Relaxed structures: ZnCr2Te4

One point defect at a time was put into ZnCr2Te4: Cr vacancy; Te vacancy; Zn interstitial. The perfect cell has 28 atoms. Its lattice was held, and the atoms relaxed.

ZnCr2Te4 (Fd-3m), spin-polarized, relaxed in r2SCAN:
{"group": "Fd-3m", "origin": 2, "cell": {"a": 11.406}, "sites": [["Cr", "16c", 0, 0, 0], ["Te", "32e", 0.0094, 0.0094, 0.2406], ["Zn", "8b", 0.125, 0.125, 0.625]]}

ZnCr2Te4 (Fd-3m), spin-polarized, relaxed in PBEsol:
{"group": "Fd-3m", "origin": 2, "cell": {"a": 11.22}, "sites": [["Cr", "16c", 0, 0, 0], ["Te", "32e", 0.0102, 0.0102, 0.2398], ["Zn", "8b", 0.125, 0.125, 0.625]]}

A neutral Cr vacancy in ZnCr2Te4 (Fd-3m), 28-atom cell, spin-polarized, relaxed in r2SCAN:
{"group": "P2/m", "cell": {"a": 8.066, "b": 8.066, "c": 11.406, "beta": 90.0}, "sites": [["Cr", "1b", 0, 0.5, 0], ["Cr", "1c", 0, 0, 0.5], ["Cr", "1e", 0.5, 0.5, 0], ["Cr", "4o", 0.2587, 0.2476, 0.2536], ["Te", "2m", 0.022, 0, 0.2587], ["Te", "2m", 0.4895, 0, 0.262], ["Te", "2n", 0.0278, 0.5, 0.2404], ["Te", "2n", 0.4899, 0.5, 0.2431], ["Te", "4o", 0.2473, 0.2318, 0.4918], ["Te", "4o", 0.2507, 0.2688, 0.0114], ["Zn", "2m", 0.2546, 0, 0.8773], ["Zn", "2n", 0.2327, 0.5, 0.6191]]}

A neutral Cr vacancy in ZnCr2Te4 (Fd-3m), 28-atom cell, spin-polarized, relaxed in PBEsol:
{"group": "P2/m", "cell": {"a": 7.934, "b": 7.934, "c": 11.22, "beta": 90.0}, "sites": [["Cr", "1b", 0, 0.5, 0], ["Cr", "1c", 0, 0, 0.5], ["Cr", "1e", 0.5, 0.5, 0], ["Cr", "4o", 0.2617, 0.2466, 0.2549], ["Te", "2m", 0.0251, 0, 0.2598], ["Te", "2m", 0.4913, 0, 0.2639], ["Te", "2n", 0.0324, 0.5, 0.2403], ["Te", "2n", 0.4908, 0.5, 0.2429], ["Te", "4o", 0.2504, 0.2704, 0.0134], ["Te", "4o", 0.2516, 0.227, 0.492], ["Zn", "2m", 0.2519, 0, 0.8781], ["Zn", "2n", 0.2299, 0.5, 0.6174]]}

A neutral Te vacancy in ZnCr2Te4 (Fd-3m), 28-atom cell, spin-polarized, relaxed in r2SCAN:
27
Lattice="-5.7032 0 5.7032 -5.7032 0 -5.7032 0 -11.4063 0" pbc="T T T"
Zn -5.69 -5.666 -5.659
Te -4.468 -1.293 -4.437
Cr -4.288 -9.956 -4.257
Te -7.235 -4.127 -4.164
Te -4.177 -7.226 -4.146
Cr -7.154 -1.387 -4.107
Zn -3.293 -3.235 -3.262
Te -4.144 -9.887 -1.51
Te -1.546 -7.113 -1.515
Te -9.899 -4.127 -1.501
Cr -1.412 -9.829 -1.381
Cr -4.29 -7.139 -1.402
Cr -7.148 -4.282 -1.414
Te -7.126 -1.539 -1.391
Cr -9.841 -1.387 -1.42
Te -7.043 -7.044 -1.309
Te -4.416 -4.404 -1.288
Zn -5.66 -11.338 0.074
Te -1.334 -10.09 1.322
Te -4.393 -7.019 1.341
Te -7.022 -4.404 1.318
Cr -7.136 -7.139 1.444
Cr -4.265 -4.266 1.469
Te -7.244 -9.887 1.59
Te -4.175 -1.519 1.559
Zn -2.874 -8.571 2.861
Te -4.412 -10.09 4.401

A neutral Te vacancy in ZnCr2Te4 (Fd-3m), 28-atom cell, spin-polarized, relaxed in PBEsol:
27
Lattice="-5.6101 0 5.6101 -5.6101 0 -5.6101 0 -11.2202 0" pbc="T T T"
Zn -5.591 -5.579 -5.56
Te -4.406 -1.255 -4.375
Cr -4.219 -9.79 -4.188
Te -4.093 -7.113 -4.063
Te -7.126 -4.051 -4.086
Cr -7.043 -1.364 -4.063
Zn -3.199 -3.145 -3.169
Te -4.069 -9.715 -1.497
Te -1.524 -7.032 -1.494
Te -9.727 -4.051 -1.485
Cr -1.389 -9.69 -1.358
Cr -4.215 -7.024 -1.373
Cr -7.033 -4.213 -1.393
Te -7.045 -1.521 -1.405
Cr -9.703 -1.364 -1.403
Te -6.913 -6.917 -1.273
Te -4.354 -4.343 -1.247
Zn -5.58 -11.151 0.061
Te -1.304 -9.931 1.295
Te -4.327 -6.896 1.313
Te -6.887 -4.343 1.287
Cr -7.014 -7.024 1.425
Cr -4.196 -4.2 1.445
Te -4.107 -1.505 1.533
Te -7.137 -9.715 1.572
Zn -2.823 -8.422 2.817
Te -4.346 -9.931 4.337

A neutral Zn interstitial in ZnCr2Te4 (Fd-3m), 28-atom cell, spin-polarized, relaxed in r2SCAN:
{"group": "C2", "cell": {"a": 11.406, "b": 11.406, "c": 11.406, "beta": 90.0}, "sites": [["Cr", "4c", 0.1192, 0.8703, 0.8762], ["Cr", "4c", 0.1244, 0.3728, 0.3801], ["Cr", "4c", 0.1248, 0.6241, 0.6237], ["Cr", "4c", 0.1301, 0.1172, 0.1324], ["Te", "4c", 0.1146, 0.6138, 0.3859], ["Te", "4c", 0.1158, 0.3836, 0.6177], ["Te", "4c", 0.1187, 0.8794, 0.1168], ["Te", "4c", 0.1208, 0.1144, 0.8778], ["Te", "4c", 0.1332, 0.6336, 0.8627], ["Te", "4c", 0.1342, 0.8646, 0.6344], ["Te", "4c", 0.1348, 0.1328, 0.3703], ["Te", "4c", 0.1393, 0.3799, 0.1391], ["Zn", "2a", 0, 0.2684, 0], ["Zn", "2a", 0, 0.5134, 0], ["Zn", "2b", 0, 0.9968, 0.5], ["Zn", "4c", 0.2466, 0.7493, 0.2567]]}

A neutral Zn interstitial in ZnCr2Te4 (Fd-3m), 28-atom cell, spin-polarized, relaxed in PBEsol:
{"group": "C2", "cell": {"a": 11.22, "b": 11.22, "c": 11.22, "beta": 90.0}, "sites": [["Cr", "4c", 0.1177, 0.8701, 0.8762], ["Cr", "4c", 0.1249, 0.3722, 0.3811], ["Cr", "4c", 0.125, 0.6234, 0.6247], ["Cr", "4c", 0.1283, 0.121, 0.1292], ["Te", "4c", 0.114, 0.6125, 0.3871], ["Te", "4c", 0.1144, 0.3838, 0.6179], ["Te", "4c", 0.1191, 0.8826, 0.1156], ["Te", "4c", 0.1204, 0.1107, 0.8782], ["Te", "4c", 0.1346, 0.863, 0.6351], ["Te", "4c", 0.1347, 0.6341, 0.863], ["Te", "4c", 0.1354, 0.1332, 0.3673], ["Te", "4c", 0.1436, 0.3796, 0.143], ["Zn", "2a", 0, 0.2722, 0], ["Zn", "2a", 0, 0.5104, 0], ["Zn", "2b", 0, 0.9971, 0.5], ["Zn", "4c", 0.2465, 0.7488, 0.2557]]}
